Relaxed crystal structures

HfZr3O8 (P-1), relaxed in r2SCAN+rVV10:
{"group": "P-1", "cell": {"a": 5.119, "b": 5.283, "c": 10.441, "alpha": 89.95, "beta": 89.93, "gamma": 80.83}, "sites": [["Hf", "2i", 0.223, 0.2091, 0.2294], ["Zr", "2i", 0.2229, 0.2091, 0.7295], ["Zr", "2i", 0.2239, 0.7098, 0.0207], ["Zr", "2i", 0.2236, 0.7096, 0.521], ["O", "2i", 0.0505, 0.979, 0.8787], ["O", "2i", 0.0514, 0.481, 0.8704], ["O", "2i", 0.0536, 0.9819, 0.3786], ["O", "2i", 0.0543, 0.4797, 0.3701], ["O", "2i", 0.4248, 0.3355, 0.5784], ["O", "2i", 0.4258, 0.3367, 0.0796], ["O", "2i", 0.426, 0.8389, 0.1713], ["O", "2i", 0.4276, 0.8348, 0.6714]]}

BaHf(PO4)2 (C2/m), relaxed in r2SCAN+rVV10:
{"group": "C2/m", "cell": {"a": 8.412, "b": 5.309, "c": 7.853, "beta": 94.01}, "sites": [["Ba", "2a", 0, 0, 0], ["Hf", "2c", 0, 0, 0.5], ["P", "4i", 0.3683, 0, 0.7182], ["O", "4i", 0.2342, 0, 0.576], ["O", "4i", 0.3136, 0, 0.8974], ["O", "8j", 0.0279, 0.2635, 0.3088]]}

NaHf2(AsO4)3 (R-3c), relaxed in r2SCAN+rVV10:
{"group": "R-3c", "cell": {"a": 9.149, "c": 22.781}, "sites": [["Na", "6b", 0, 0, 0], ["Hf", "12c", 0, 0, 0.1422], ["As", "18e", 0.2915, 0, 0.25], ["O", "36f", 0.0089, 0.1917, 0.1897], ["O", "36f", 0.0223, 0.1831, 0.9176]]}

Hf3SiO8 (P-43m), relaxed in r2SCAN+rVV10:
{"group": "P-43m", "cell": {"a": 4.987}, "sites": [["Hf", "3c", 0, 0.5, 0.5], ["Si", "1a", 0, 0, 0], ["O", "4e", 0.1934, 0.1934, 0.1934], ["O", "4e", 0.696, 0.696, 0.696]]}

Hf3SiO8 (I-42m), relaxed in r2SCAN+rVV10:
{"group": "I-42m", "cell": {"a": 4.925, "c": 10.372}, "sites": [["Si", "2a", 0, 0, 0], ["Hf", "2b", 0, 0, 0.5], ["Hf", "4d", 0, 0.5, 0.25], ["O", "8i", 0.2027, 0.2027, 0.0843], ["O", "8i", 0.1902, 0.1902, 0.339]]}

Hf3SnO8 (P-1), relaxed in r2SCAN+rVV10:
{"group": "P-1", "cell": {"a": 5.11, "b": 5.346, "c": 10.223, "alpha": 90.34, "beta": 88.88, "gamma": 82.16}, "sites": [["Sn", "2i", 0.24, 0.197, 0.2354], ["Hf", "2i", 0.2207, 0.2114, 0.7331], ["Hf", "2i", 0.2253, 0.7092, 0.0171], ["Hf", "2i", 0.2265, 0.7087, 0.519], ["O", "2i", 0.0391, 0.9598, 0.8754], ["O", "2i", 0.0659, 0.4528, 0.8788], ["O", "2i", 0.0559, 0.9722, 0.3786], ["O", "2i", 0.0554, 0.4694, 0.3671], ["O", "2i", 0.4278, 0.3581, 0.5887], ["O", "2i", 0.4299, 0.367, 0.0943], ["O", "2i", 0.4426, 0.8593, 0.158], ["O", "2i", 0.4263, 0.8595, 0.6581]]}

HfO2 (P42/nmc), relaxed in r2SCAN+rVV10:
{"group": "P4_2/nmc", "origin": 1, "cell": {"a": 3.569, "c": 5.176}, "sites": [["Hf", "2a", 0, 0, 0], ["O", "4d", 0, 0.5, 0.1987]]}
